Relaxed crystal structures

GaSi2Sb (I-42d), relaxed in r2SCAN+rVV10:
{"group": "I-42d", "cell": {"a": 5.778, "c": 11.579}, "sites": [["Ga", "4a", 0, 0, 0], ["Si", "8d", 0.2216, 0.25, 0.125], ["Sb", "4b", 0, 0, 0.5]]}
